Relaxed structures from a DFT study of an O vacancy near the interface of amorphous SiO2 on amorphous InGaZnO4

They can include metastable forms and reference structures, such as a clean host or a free molecule. Learned potentials proposed many of the starting structures, and made any amorphous part.

A periodic cell (Ga20In20O149Si35Zn20, charge +2), relaxed in r2SCAN:
244
Lattice="11 0 0 0 11 0 0 0 26.3236" pbc="T T T"
O 6.904 4.486 0.026
Si 9.371 10.041 0.119
O 4.772 10.226 0.092
O 7.678 9.919 0.251
O 6.751 1.823 0.449
Zn 8.894 2.059 0.435
O 9.857 0.489 0.513
Zn 0.457 5.707 0.528
O 4.675 3.675 0.611
O 1.558 7.4 0.556
O 2.116 2.441 0.716
Ga 6.295 0.077 0.778
O 9.556 5.976 0.935
O 2.136 10.356 0.86
In 5.413 5.737 0.963
O 6.591 7.453 1.156
O 10.067 8.969 1.154
In 8.616 7.547 1.746
Zn 2.975 3.796 1.933
Ga 0.897 8.633 1.915
O 9.111 3.168 2.018
In 1.868 0.933 2.195
O 1.037 4.639 2.173
O 6.02 10.702 2.559
O 4.2 5.346 2.68
Zn 4.576 9.287 2.735
Ga 10.697 3.481 2.828
O 2.711 8.367 2.872
Zn 7.807 2.4 3.11
O 10.946 7.426 3.148
O 5.95 2.693 3.188
O 0.692 10.155 3.174
O 0.468 1.929 3.439
O 3.109 2.446 3.424
O 3.481 10.836 3.413
O 8.123 8.52 3.504
O 6.914 5.452 3.64
Ga 5.433 4.364 3.736
Zn 0.745 5.803 3.798
Zn 3.598 6.9 3.816
Zn 7.491 10.272 3.829
O 8.525 0.893 4.111
In 5.02 1.075 4.066
Ga 2.208 9.74 4.18
O 5.08 8.176 4.395
O 10.299 4.418 4.452
Zn 6.77 7.286 4.461
In 10.556 0.432 4.659
In 9.788 8.024 4.791
O 2.269 6.037 4.991
Ga 2.41 2.047 5.099
In 8.323 4.877 5.18
O 1.615 0.397 5.45
O 4.657 4.504 5.409
O 6.384 10.849 5.426
O 7.149 3.205 5.624
O 8.284 6.855 5.624
O 2.425 8.867 5.734
O 9.926 9.774 5.842
O 4.122 1.718 5.88
In 7.853 1.329 6.242
O 1.715 3.397 6.241
Zn 10.728 3.504 6.248
O 10.982 6.923 6.229
Zn 5.383 9.229 6.163
O 9.992 1.707 6.302
Ga 3.022 4.792 6.257
Ga 1.774 7.334 6.478
Ga 5.559 3.481 6.721
O 9.275 4.622 7.192
O 6.18 7.835 7.298
In 2.015 10.314 7.294
O 3.064 6.285 7.426
Ga 4.423 0.918 7.635
O 6.038 1.794 7.607
O 4.242 10.076 7.565
Ga 10.053 6.262 7.713
Zn 10.281 9.163 7.671
O 3.83 3.752 7.793
O 6.324 4.854 7.788
Zn 4.986 6.497 7.939
O 1.363 8.392 8.114
O 2.668 1.116 8.251
Zn 10.269 1.398 8.308
O 8.382 2.072 8.389
Ga 2.245 2.886 8.428
O 9.127 7.737 8.398
O 0.203 10.709 8.374
Ga 7.881 4.004 8.539
Ga 7.299 7.878 8.738
O 0.425 2.958 8.811
O 0.48 5.721 8.782
In 2.194 6.884 9.447
Ga 6.746 1.511 9.46
O 4.233 7.704 9.501
O 7.007 9.492 9.567
O 5.001 0.741 9.732
Zn 4.806 4.03 9.653
O 8.954 4.937 9.812
In 4.789 9.654 9.784
O 6.621 3.351 9.918
Ga 10.751 4.325 9.889
Zn 0.915 9.763 10.113
O 3.079 3.043 10.169
O 6.625 6.698 10.236
O 3.718 5.521 10.479
O 2.817 10.175 10.766
O 10.356 10.652 10.838
O 7.698 0.914 10.927
In 3.152 1.179 11.01
O 1.368 8.051 11.033
In 8.423 9.942 11.039
Ga 8.08 5.972 11.162
Ga 4.905 6.846 11.181
O 9.881 2.811 11.387
O 0.661 5.033 11.355
Zn 2.516 4.321 11.51
O 9.112 7.395 11.66
In 7.8 2.823 11.847
Ga 10.641 1.148 11.906
O 1.344 1.802 12.029
O 4.862 8.626 11.964
O 5.752 2.619 12.357
In 0.19 7.003 12.38
O 7.537 4.823 12.468
In 2.768 9.031 12.742
Zn 10.8 3.979 12.761
O 7.669 9.597 12.913
O 4.626 5.867 12.997
O 3.663 1.157 13.054
O 9.952 0.199 13.399
O 2.538 4.281 13.435
O 2.246 6.982 13.363
Si 5.159 1.626 13.531
Ga 5.824 9.288 13.517
Zn 8.578 7.969 13.553
O 5.994 0.235 13.669
O 10.261 5.622 13.669
O 10.465 8.53 13.675
O 1.412 10.302 13.692
Zn 7.945 0.321 13.931
In 5.938 4.332 13.871
Si 3.195 5.747 13.863
O 8.284 2.252 13.991
In 2.022 2.13 14.056
Si 10.885 10.027 14.12
O 10.925 2.749 14.191
O 6.668 7.795 14.325
O 4.134 9.286 14.474
O 5.08 2.635 14.765
Si 9.512 2.672 15.007
Si 9.796 5.587 15.225
O 3.524 5.715 15.444
O 8.688 6.781 15.408
O 6.44 5.36 15.504
O 9.145 4.151 15.554
Si 7.024 6.819 15.589
O 10.438 10.169 15.682
O 2.119 2.138 16.029
O 0.085 5.821 16.14
Si 4.086 9.761 16.056
O 9.721 1.658 16.237
O 5.437 10.622 16.258
O 2.786 10.629 16.425
O 7.936 10.849 16.396
Si 9.543 0.103 16.649
Si 3.646 5.171 16.987
O 6.637 7.519 16.982
O 4.454 3.797 17.061
O 4.196 8.527 17.076
Si 6.552 0.232 17.234
Si 2.503 1.073 17.155
O 6.348 1.829 17.374
O 2.139 4.998 17.568
Si 0.633 5.577 17.635
Si 5.261 7.58 17.848
Si 5.009 2.58 17.943
O 4.489 6.175 17.939
O 3.831 1.468 18.011
O 1.301 0.937 18.223
O 9.934 10.817 18.174
O 0.639 7.042 18.319
O 10.633 4.595 18.455
O 6.525 10.573 18.712
Si 10.944 0.746 19.056
O 10.105 2.115 19.262
O 5.755 8.132 19.294
O 5.412 3.13 19.42
O 2.667 8.153 19.634
Si 10.366 3.629 19.729
Si 1.229 7.415 19.761
Si 5.915 9.645 19.892
O 4.399 10.019 20.348
O 3.151 3.988 20.415
O 0.281 0.063 20.469
O 0.227 8.422 20.532
O 1.435 6.06 20.607
O 0.676 3.559 20.654
Si 4.733 3.87 20.671
O 9.13 4.165 20.662
O 5.25 5.396 20.877
Si 3.385 8.887 20.896
Si 1.82 4.577 21.088
O 6.78 9.766 21.247
Si 0.648 9.765 21.346
O 2.225 9.655 21.723
O 4.095 7.719 21.793
O 4.99 3.038 22.038
Si 5.023 6.429 22.098
Si 8.848 3.972 22.243
O 7.566 3.039 22.513
O 6.501 6.949 22.459
O 1.963 4.652 22.693
O 10.857 9.838 22.734
O 6.098 0.828 22.836
Si 6.781 10.362 22.773
O 10.199 3.409 22.932
O 8.927 8.034 22.866
Si 6.14 2.424 22.984
O 8.572 5.395 23.053
O 8.356 10.607 23.117
Si 7.882 6.876 23.243
O 4.382 5.575 23.358
Si 9.463 9.477 23.412
Si 2.946 5.009 23.905
O 6.108 9.38 23.853
O 5.826 2.832 24.535
Si 10.597 3.376 24.5
O 0.759 2.283 24.766
O 2.998 3.639 24.805
O 2.346 6.267 24.759
O 7.602 6.905 24.859
O 9.723 9.418 25
O 10.915 4.845 25.15
O 2.838 9.015 25.114
O 3.004 0.852 25.159
O 9.135 3.091 25.206
Si 2.252 2.306 25.414
In 8.711 5.184 25.575
In 6.156 8.404 25.615
Si 2.753 7.497 25.733
Si 3.167 10.406 25.923
Si 5.975 3.147 26.109
O 4.307 7.2 26.201

A periodic cell (Ga20In20O149Si35Zn20, charge +2), relaxed in r2SCAN:
244
Lattice="11 0 0 0 11 0 0 0 26.3236" pbc="T T T"
O 6.876 4.577 0.033
Si 9.303 10.078 0.071
O 7.603 10.004 0.19
O 9.8 0.529 0.432
Zn 8.914 2.129 0.408
O 4.609 10.337 0.364
O 6.748 1.94 0.464
Zn 0.48 5.821 0.531
O 1.535 7.507 0.533
Ga 6.266 0.194 0.734
O 4.668 3.746 0.671
O 2.06 2.579 0.763
In 5.407 5.834 0.947
O 1.929 10.457 0.857
O 9.591 6.03 1.036
O 6.723 7.447 1.134
O 9.996 9.048 1.147
Ga 0.836 8.816 1.875
O 9.201 3.271 1.96
Zn 2.989 3.938 1.974
In 8.695 7.571 1.973
In 1.797 1.079 2.211
O 1.101 4.852 2.228
Zn 4.52 9.54 2.482
O 6.082 10.992 2.536
O 4.309 5.493 2.718
O 2.544 8.537 2.816
Ga 10.716 3.739 2.85
Zn 7.917 2.559 3.075
O 10.818 7.621 3.177
O 0.605 10.367 3.238
O 3.437 0.003 3.322
O 3.218 2.587 3.407
O 0.514 2.192 3.486
O 6.189 2.965 3.647
Zn 3.608 7.135 3.694
O 8.106 8.651 3.655
Zn 7.481 10.439 3.814
Ga 5.543 4.669 3.854
O 7.035 5.75 3.926
Zn 0.762 6.073 3.869
In 5.007 1.26 3.987
O 5.037 8.44 4.062
Ga 2.182 9.899 4.125
O 8.526 1.102 4.192
O 10.239 4.689 4.441
In 10.59 0.742 4.739
Zn 6.704 7.579 4.742
O 2.388 6.261 4.932
In 9.846 8.359 4.907
Ga 2.47 2.255 5.087
O 6.29 0.013 5.303
In 8.363 5.156 5.441
O 1.654 0.629 5.479
O 4.809 4.687 5.53
O 2.538 9.094 5.691
O 4.181 1.905 5.888
Zn 5.078 9.489 5.884
O 9.787 10.152 5.877
O 8.432 7.183 5.979
O 1.793 3.672 6.066
O 0.168 7.183 6.133
Zn 10.867 3.834 6.225
Ga 3.102 4.997 6.215
In 7.859 1.329 6.275
O 9.988 2.106 6.351
Ga 1.935 7.573 6.507
O 7.283 3.632 6.565
Ga 5.346 3.257 6.688
O 6.002 7.971 6.669
O 9.525 4.945 7.274
In 2.079 10.496 7.299
O 3.108 6.425 7.404
O 4.205 10.078 7.545
O 6.109 1.708 7.577
Ga 10.238 6.698 7.663
O 3.959 3.954 7.804
Ga 7.475 7.773 7.829
Ga 4.588 0.802 7.92
Zn 5.038 6.658 7.9
Zn 9.735 10.012 7.86
O 6.892 5.976 8.115
O 8.517 0.657 8.188
Zn 10.537 1.65 8.192
O 1.622 8.562 8.203
O 9.274 8.143 8.339
O 2.855 1.258 8.422
Ga 7.831 4.409 8.397
O 0.371 10.951 8.356
Ga 2.567 3.07 8.652
O 0.692 3.196 8.776
O 0.496 6.035 8.827
O 6.966 8.938 9.317
Ga 7.086 1.133 9.371
In 2.296 6.976 9.49
O 4.408 7.5 9.535
O 7.039 3.075 9.605
O 5.274 0.505 9.723
Ga 10.795 4.556 9.711
O 8.967 4.888 9.852
In 4.936 9.422 9.884
Zn 0.998 9.585 9.957
O 3.413 3.031 10.366
Zn 5.29 3.744 10.512
O 10.306 10.23 10.627
O 3.246 5.644 10.749
O 2.945 10.018 10.695
O 6.132 5.546 10.801
In 8.456 9.274 10.763
In 3.132 1.03 10.911
O 7.839 0.562 10.988
O 9.898 2.503 11.191
Ga 7.936 5.708 11.234
O 1.372 8.015 11.157
O 0.537 4.889 11.354
Ga 4.714 6.565 11.391
Ga 10.575 0.805 11.608
Zn 2.385 4.19 11.605
O 8.921 7.206 11.597
In 7.9 2.599 11.727
O 1.286 1.484 11.841
O 4.805 8.385 12.024
O 5.774 2.492 12.066
In 0.248 6.808 12.417
Zn 10.582 3.769 12.621
O 7.82 4.502 12.633
O 7.545 9.309 12.652
In 2.725 8.868 12.764
O 3.648 1.182 12.951
Zn 7.931 0.141 13.237
O 4.576 5.597 13.153
O 9.953 10.985 13.189
Si 5.189 1.547 13.337
O 5.948 0.107 13.422
O 2.226 6.806 13.44
O 2.41 4.095 13.52
Zn 8.536 7.848 13.55
Ga 5.793 9.155 13.505
O 10.262 5.454 13.65
O 10.419 8.362 13.589
O 1.382 10.164 13.727
In 1.873 1.881 13.928
O 8.242 1.988 13.86
In 6.138 4.264 13.943
Si 3.117 5.527 13.963
Si 10.824 9.87 14.036
O 10.844 2.566 14.076
O 6.723 7.808 14.485
O 4.115 9.205 14.47
O 5.305 2.527 14.586
Si 9.431 2.449 14.892
Si 9.771 5.371 15.192
O 9.043 3.943 15.42
O 8.706 6.601 15.429
O 3.407 5.611 15.54
O 6.375 5.349 15.587
O 10.277 10.007 15.561
Si 7.065 6.76 15.701
O 2.223 1.958 15.876
O 0.058 5.534 16.133
Si 4.092 9.665 16.06
O 9.655 1.486 16.155
O 5.394 10.605 16.221
O 2.762 10.458 16.492
O 7.88 10.669 16.586
Si 9.472 10.942 16.611
O 4.436 3.702 17.044
Si 2.514 0.968 17.089
Si 3.613 5.075 17.057
O 6.722 7.392 17.14
O 4.29 8.418 17.053
Si 6.49 0.155 17.269
O 6.332 1.764 17.407
Si 0.588 5.414 17.647
O 2.119 4.896 17.685
Si 5.287 7.473 17.907
O 3.814 1.376 17.984
Si 4.979 2.497 17.951
O 4.484 6.079 17.993
O 1.284 0.98 18.13
O 10.029 10.674 18.093
O 0.505 6.905 18.286
O 10.603 4.43 18.473
O 6.333 10.529 18.759
Si 10.971 0.652 18.976
O 10.079 1.968 19.276
O 5.321 3.066 19.438
O 5.684 8.062 19.372
O 2.514 8.032 19.616
Si 10.349 3.476 19.749
Si 1.058 7.32 19.734
Si 5.758 9.596 19.935
O 4.22 9.918 20.346
O 0.381 10.97 20.371
O 3.117 4.074 20.466
O 0.068 8.354 20.492
O 9.089 4.015 20.643
O 1.222 5.987 20.628
O 0.66 3.444 20.692
Si 4.693 3.851 20.683
O 5.32 5.336 20.899
Si 3.244 8.75 20.878
Si 1.734 4.548 21.122
Si 0.557 9.68 21.302
O 6.587 9.776 21.313
O 3.994 7.596 21.75
O 2.094 9.453 21.77
O 4.926 3.017 22.054
Si 5.001 6.385 22.085
Si 8.796 3.938 22.225
O 6.426 7.01 22.488
O 7.521 3.008 22.555
O 1.898 4.676 22.731
O 10.721 9.896 22.653
O 8.867 8.047 22.806
Si 6.639 10.371 22.831
O 5.989 0.845 22.94
O 10.163 3.449 22.948
O 8.513 5.405 22.91
Si 6.075 2.442 23.019
Si 7.854 6.86 23.174
O 8.221 10.59 23.15
O 4.369 5.539 23.353
Si 9.368 9.488 23.375
Si 2.914 5.06 23.911
O 5.952 9.43 23.949
Si 10.566 3.485 24.509
O 5.761 2.907 24.559
O 2.376 6.361 24.749
O 0.715 2.385 24.813
O 7.633 6.894 24.805
O 2.965 3.724 24.86
O 9.651 9.409 24.968
O 2.959 0.948 25.241
O 9.102 3.221 25.223
O 10.891 4.96 25.153
O 2.825 9.121 25.154
Si 2.204 2.408 25.466
In 6.274 8.388 25.625
In 8.717 5.287 25.677
Si 2.751 7.589 25.737
Si 3.063 10.497 26.001
Si 5.948 3.241 26.119
O 4.309 7.314 26.24

A periodic cell (Ga20In20O149Si35Zn20), relaxed in r2SCAN:
244
Lattice="11 0 0 0 11 0 0 0 26.3236" pbc="T T T"
Si 9.304 10.039 0.124
O 4.734 10.246 0.067
O 7.61 9.918 0.165
O 6.705 1.843 0.393
O 9.733 0.508 0.493
O 1.528 7.42 0.526
O 4.63 3.699 0.568
Zn 0.427 5.724 0.621
Ga 6.271 0.109 0.725
Zn 8.814 2.115 0.662
O 2.15 2.459 0.741
O 2.076 10.384 0.817
In 5.385 5.75 0.916
O 9.518 5.962 1.009
O 6.612 7.429 1.158
O 9.975 8.979 1.187
In 8.601 7.511 1.908
Ga 0.909 8.658 1.918
Zn 2.988 3.828 1.988
In 1.883 0.95 2.209
O 1.046 4.669 2.221
O 9.024 3.152 2.267
O 6.065 10.728 2.487
O 4.306 5.343 2.675
Zn 4.645 9.312 2.717
O 2.715 8.396 2.831
Ga 10.682 3.541 2.905
O 10.96 7.409 3.09
O 6.03 2.786 3.181
O 0.731 10.175 3.172
O 3.514 10.879 3.304
O 0.458 1.949 3.368
O 3.149 2.49 3.454
Zn 7.875 2.385 3.603
Zn 3.678 6.93 3.734
O 8.144 8.464 3.697
Ga 5.569 4.457 3.774
O 7.031 5.565 3.946
Zn 0.79 5.843 3.94
Zn 7.393 10.214 3.866
In 5.033 1.159 3.999
Ga 2.272 9.782 4.145
O 8.573 0.702 4.29
O 5.147 8.139 4.256
O 10.378 4.449 4.545
In 10.655 0.543 4.715
In 9.95 8.127 4.779
O 2.44 6.081 4.941
Zn 6.843 7.335 4.934
Ga 2.577 2.173 5.185
O 6.117 10.81 5.259
O 1.78 0.512 5.411
O 4.803 4.526 5.448
In 8.396 4.821 5.401
O 7.346 2.989 5.628
O 2.717 8.964 5.703
O 10.529 9.77 5.816
O 4.285 1.848 5.926
O 8.638 6.84 5.866
Zn 5.015 9.255 5.976
O 0.193 6.95 6.075
O 1.893 3.517 6.298
Ga 3.211 4.938 6.311
O 10.119 1.782 6.366
Zn 10.884 3.575 6.371
Ga 1.91 7.458 6.438
In 7.936 0.944 6.478
Ga 5.707 3.449 6.718
O 6.342 8.027 6.923
O 9.458 4.682 7.314
In 2.104 10.48 7.259
O 2.987 6.357 7.449
Ga 9.935 6.572 7.454
O 6.654 4.873 7.625
Ga 7.641 9.235 7.642
O 4.269 10.149 7.604
Ga 4.535 0.975 7.679
O 6.168 1.79 7.682
Zn 10.52 9.416 7.734
O 4.031 3.875 7.877
O 1.479 8.596 8.069
O 2.785 1.263 8.241
O 9.17 8.163 8.217
Zn 10.381 1.579 8.367
Ga 2.393 3.034 8.429
Zn 5.884 6.749 8.374
O 0.404 10.959 8.476
O 8.503 2.112 8.565
Ga 7.996 3.961 8.586
O 0.556 3.235 8.742
O 0.301 6.183 8.765
In 2.271 6.992 9.361
O 4.364 7.686 9.444
O 6.932 9.417 9.395
Ga 6.814 1.468 9.547
Ga 10.776 4.673 9.648
O 5.044 0.738 9.777
Zn 4.833 4.134 9.758
In 4.812 9.64 9.768
O 6.623 3.337 9.93
O 8.936 4.892 9.923
Zn 0.996 9.778 10.096
O 3.13 3.08 10.224
O 6.338 6.266 10.351
O 3.513 5.597 10.527
In 8.422 9.572 10.818
O 2.865 10.163 10.762
O 10.31 10.417 10.806
O 7.709 0.761 11.036
In 3.171 1.179 10.972
O 1.404 8.048 11.048
Ga 7.956 5.925 11.16
O 0.567 5.029 11.294
Ga 4.784 6.779 11.262
O 9.809 2.632 11.392
Zn 2.398 4.322 11.503
O 9.008 7.375 11.58
Ga 10.56 0.985 11.786
In 7.779 2.837 11.804
O 1.281 1.633 11.941
O 4.773 8.54 12.007
In 0.154 6.952 12.315
O 5.734 2.583 12.357
Zn 10.664 3.89 12.623
O 7.568 4.797 12.565
In 2.712 8.976 12.732
O 7.542 9.457 12.698
O 3.62 1.169 13.048
O 4.554 5.773 13.042
O 9.913 0.114 13.342
Zn 7.886 0.313 13.303
O 2.437 4.216 13.433
O 2.179 6.918 13.376
Si 5.13 1.588 13.528
Zn 8.509 7.948 13.518
Ga 5.768 9.246 13.502
O 5.939 0.171 13.611
O 10.24 5.553 13.622
O 10.394 8.449 13.628
O 1.355 10.215 13.724
O 8.214 2.16 13.917
In 5.934 4.277 13.887
Si 3.107 5.667 13.872
In 1.899 2.043 13.972
O 10.858 2.708 14.135
Si 10.81 9.947 14.09
O 6.666 7.831 14.398
O 4.081 9.256 14.484
O 5.113 2.571 14.785
Si 9.436 2.568 14.926
Si 9.746 5.481 15.165
O 8.655 6.687 15.394
O 9.059 4.055 15.477
O 6.34 5.366 15.515
O 3.416 5.667 15.461
Si 7.004 6.788 15.613
O 10.331 10.067 15.644
O 2.114 2.065 15.949
O 0.017 5.679 16.129
Si 4.048 9.73 16.058
O 9.648 1.567 16.172
O 5.371 10.629 16.26
O 2.732 10.558 16.472
Si 9.471 0.023 16.623
O 7.879 10.732 16.552
Si 3.586 5.136 16.991
O 6.64 7.449 17.04
Si 2.474 1.045 17.115
O 4.411 3.772 17.051
O 4.199 8.49 17.071
Si 6.492 0.199 17.257
O 6.324 1.806 17.385
O 2.088 4.947 17.603
Si 0.567 5.495 17.625
Si 4.974 2.551 17.918
O 4.433 6.143 17.944
Si 5.238 7.532 17.856
O 3.797 1.443 17.98
O 9.973 10.764 18.13
O 1.28 0.995 18.204
O 0.551 6.978 18.286
O 10.592 4.523 18.489
O 6.375 10.573 18.752
Si 10.936 0.711 19.021
O 10.06 2.049 19.29
O 5.693 8.094 19.315
O 5.36 3.103 19.402
O 2.579 8.08 19.628
Si 1.129 7.359 19.731
Si 10.335 3.557 19.762
Si 5.817 9.611 19.913
O 0.305 0.01 20.422
O 3.113 4.002 20.409
O 4.296 9.951 20.379
O 0.132 8.376 20.498
O 1.311 6.005 20.586
O 0.649 3.485 20.69
Si 4.694 3.841 20.655
O 9.115 4.098 20.71
O 5.251 5.35 20.875
Si 3.3 8.796 20.9
Si 1.768 4.549 21.089
Si 0.579 9.709 21.321
O 6.697 9.747 21.258
O 2.137 9.534 21.746
O 4.031 7.632 21.777
O 4.943 2.988 22.008
Si 5.003 6.379 22.095
Si 8.812 3.931 22.291
O 6.471 6.929 22.446
O 7.52 3.003 22.53
O 1.931 4.667 22.686
O 10.768 9.838 22.69
Si 6.706 10.329 22.789
O 6.034 0.801 22.862
O 8.89 8.01 22.876
Si 6.082 2.399 22.985
O 10.134 3.37 23.033
O 8.531 5.372 23.05
O 8.279 10.569 23.139
Si 7.845 6.85 23.248
O 4.371 5.524 23.352
Si 9.408 9.46 23.427
O 6.027 9.331 23.844
Si 2.916 5.011 23.902
O 5.751 2.851 24.509
Si 10.552 3.375 24.605
O 2.34 6.296 24.722
O 0.726 2.292 24.837
O 2.953 3.648 24.797
O 7.565 6.89 24.856
O 9.715 9.418 25.005
O 2.98 0.872 25.14
O 2.808 9.033 25.088
O 10.891 4.869 25.195
Si 2.236 2.319 25.444
O 9.125 3.104 25.369
In 8.693 5.213 25.634
In 6.153 8.413 25.643
Si 2.726 7.519 25.714
Si 3.132 10.422 25.908
Si 5.932 3.162 26.085
O 4.282 7.226 26.188
O 6.863 4.501 26.311

A periodic cell (Ga20In20O149Si35Zn20), relaxed in r2SCAN:
244
Lattice="11 0 0 0 11 0 0 0 26.3236" pbc="T T T"
Si 9.324 10.08 0.121
O 4.769 10.291 0.063
O 7.632 9.961 0.185
O 6.728 1.887 0.416
O 9.761 0.551 0.473
O 1.553 7.476 0.517
O 4.654 3.745 0.577
Zn 0.456 5.779 0.6
Ga 6.294 0.152 0.745
Zn 8.842 2.154 0.652
O 2.179 2.51 0.733
O 2.12 10.437 0.813
In 5.409 5.791 0.928
O 9.548 6.013 1.001
O 6.644 7.465 1.163
O 10.004 9.027 1.182
In 8.636 7.561 1.908
Ga 0.928 8.711 1.909
Zn 3.001 3.88 1.991
In 1.913 1.005 2.201
O 9.03 3.227 2.235
O 1.064 4.732 2.209
O 6.073 10.767 2.507
O 4.317 5.398 2.685
Zn 4.635 9.36 2.712
O 2.727 8.448 2.831
Ga 10.683 3.622 2.885
O 10.976 7.466 3.091
O 0.749 10.242 3.132
O 6.019 2.83 3.19
O 0.457 2.021 3.315
O 3.531 10.921 3.333
O 3.151 2.531 3.447
Zn 7.874 2.475 3.56
O 8.168 8.517 3.692
Ga 5.562 4.5 3.794
Zn 3.673 6.984 3.755
Zn 0.811 5.9 3.927
Zn 7.419 10.262 3.875
In 5.058 1.187 4.024
O 7.026 5.61 3.962
Ga 2.259 9.835 4.15
O 8.566 0.791 4.26
O 5.144 8.207 4.273
O 10.364 4.529 4.527
In 10.65 0.622 4.643
In 9.973 8.159 4.794
O 2.438 6.119 4.944
Zn 6.843 7.391 4.909
Ga 2.569 2.204 5.173
O 6.188 10.857 5.312
O 1.756 0.554 5.377
In 8.39 4.91 5.437
O 4.785 4.552 5.461
O 7.321 3.075 5.625
O 2.648 8.997 5.708
O 10.575 9.845 5.752
O 4.269 1.87 5.92
O 8.623 6.939 5.884
Zn 5.006 9.292 5.986
O 0.204 7.002 6.112
O 10.129 1.861 6.315
O 1.882 3.549 6.285
Zn 10.879 3.662 6.347
Ga 3.181 4.968 6.293
In 7.942 1.112 6.436
Ga 1.903 7.516 6.533
Ga 5.665 3.47 6.739
O 6.267 7.975 6.938
In 1.931 10.475 7.236
O 9.463 4.771 7.324
O 2.999 6.357 7.462
Ga 9.986 6.669 7.512
Zn 9.804 9.989 7.518
O 6.131 1.771 7.649
O 6.629 4.896 7.637
O 4.22 10.144 7.573
Ga 4.466 0.962 7.665
Ga 7.563 9.031 7.751
O 4.022 3.862 7.894
O 2.691 1.247 8.182
O 1.61 8.614 8.191
O 9.2 8.193 8.291
Zn 10.372 1.681 8.357
Ga 2.381 3.027 8.428
Zn 5.8 6.659 8.396
O 0.214 10.949 8.407
O 8.477 2.173 8.477
Ga 7.978 4.003 8.6
O 0.548 3.266 8.736
O 0.339 6.197 8.794
In 2.305 6.957 9.409
O 6.854 9.34 9.445
Ga 6.742 1.481 9.483
O 4.383 7.632 9.477
O 4.967 0.739 9.72
Ga 10.777 4.697 9.653
In 4.721 9.624 9.715
Zn 4.807 4.092 9.809
O 6.604 3.327 9.924
O 8.942 4.871 9.946
Zn 0.88 9.608 9.934
O 3.094 3.036 10.227
O 6.344 6.211 10.403
O 3.523 5.551 10.57
O 2.808 10.121 10.725
In 8.37 9.634 10.839
O 10.318 10.342 10.847
O 7.658 0.728 10.895
In 3.116 1.127 10.978
O 1.388 7.996 11.08
Ga 7.956 5.866 11.214
O 0.55 4.981 11.315
Ga 4.802 6.747 11.302
O 9.784 2.53 11.411
Zn 2.377 4.278 11.523
O 8.997 7.318 11.637
Ga 10.578 0.904 11.821
In 7.758 2.71 11.813
O 1.269 1.618 11.975
O 4.757 8.518 12.019
O 5.721 2.528 12.35
In 0.145 6.912 12.348
Zn 10.609 3.835 12.609
O 7.595 4.684 12.581
In 2.688 8.948 12.705
O 7.558 9.472 12.749
O 3.609 1.122 13.05
O 4.577 5.745 13.067
O 9.919 0.064 13.396
O 2.19 6.88 13.387
Si 5.115 1.548 13.528
O 2.465 4.182 13.451
Zn 8.511 7.925 13.52
Ga 5.752 9.213 13.504
O 5.937 0.143 13.644
Zn 7.908 0.227 13.6
O 10.24 5.5 13.637
O 10.403 8.401 13.689
O 1.364 10.176 13.747
In 5.951 4.235 13.895
Si 3.124 5.641 13.887
In 1.909 2.043 13.993
O 8.218 2.114 13.98
O 10.86 2.691 14.148
Si 10.83 9.899 14.136
O 6.662 7.79 14.387
O 4.077 9.229 14.493
O 5.097 2.542 14.778
Si 9.455 2.553 14.962
Si 9.752 5.458 15.18
O 8.656 6.659 15.4
O 9.071 4.034 15.517
O 6.348 5.33 15.524
O 3.426 5.651 15.478
Si 7.005 6.757 15.61
O 10.364 10.042 15.697
O 2.115 2.047 15.971
O 0.028 5.678 16.133
Si 4.051 9.705 16.062
O 9.695 1.556 16.207
O 5.377 10.603 16.268
O 2.74 10.538 16.483
O 7.892 10.751 16.495
Si 9.492 0.013 16.648
Si 3.595 5.124 17.006
O 6.646 7.433 17.031
Si 2.474 1.02 17.13
O 4.406 3.751 17.064
O 4.206 8.47 17.082
Si 6.505 0.188 17.244
O 6.319 1.791 17.386
O 2.096 4.952 17.621
Si 0.578 5.506 17.63
Si 4.971 2.532 17.932
Si 5.253 7.517 17.86
O 3.794 1.424 18.002
O 4.453 6.124 17.959
O 1.271 0.952 18.209
O 9.936 10.766 18.174
O 0.561 6.994 18.282
O 10.598 4.541 18.497
O 6.436 10.551 18.734
Si 10.928 0.713 19.042
O 10.076 2.067 19.298
O 5.721 8.087 19.314
O 5.364 3.089 19.413
O 2.596 8.1 19.609
Si 1.148 7.378 19.723
Si 10.349 3.575 19.771
Si 5.851 9.609 19.9
O 4.327 9.963 20.344
O 3.131 4.015 20.424
O 0.296 0.029 20.451
O 0.157 8.394 20.499
O 1.336 6.025 20.577
O 0.665 3.508 20.697
Si 4.712 3.847 20.663
O 9.127 4.118 20.715
O 5.278 5.356 20.868
Si 3.326 8.816 20.874
Si 1.786 4.572 21.093
Si 0.605 9.721 21.329
O 6.716 9.762 21.252
O 2.171 9.561 21.726
O 4.057 7.651 21.751
O 4.964 3.006 22.022
Si 5.028 6.399 22.077
Si 8.83 3.955 22.297
O 6.495 6.952 22.429
O 7.542 3.023 22.542
O 1.944 4.708 22.69
O 10.816 9.829 22.713
Si 6.741 10.351 22.78
O 6.065 0.82 22.867
O 8.912 8.03 22.871
Si 6.106 2.419 22.997
O 10.159 3.403 23.03
O 8.546 5.396 23.056
O 8.32 10.594 23.106
Si 7.86 6.875 23.244
O 4.394 5.558 23.34
Si 9.434 9.477 23.422
O 6.077 9.352 23.842
Si 2.939 5.055 23.898
O 5.776 2.869 24.523
Si 10.58 3.418 24.601
O 2.372 6.343 24.721
O 0.757 2.337 24.832
O 2.985 3.694 24.794
O 7.579 6.921 24.852
O 9.713 9.442 25.005
O 3.016 0.921 25.132
O 2.846 9.08 25.082
O 10.917 4.914 25.185
Si 2.268 2.365 25.439
O 9.153 3.147 25.365
In 8.714 5.252 25.634
Si 2.758 7.568 25.711
In 6.184 8.451 25.65
Si 3.169 10.471 25.9
Si 5.954 3.201 26.096
O 4.31 7.272 26.196
O 6.885 4.54 26.313
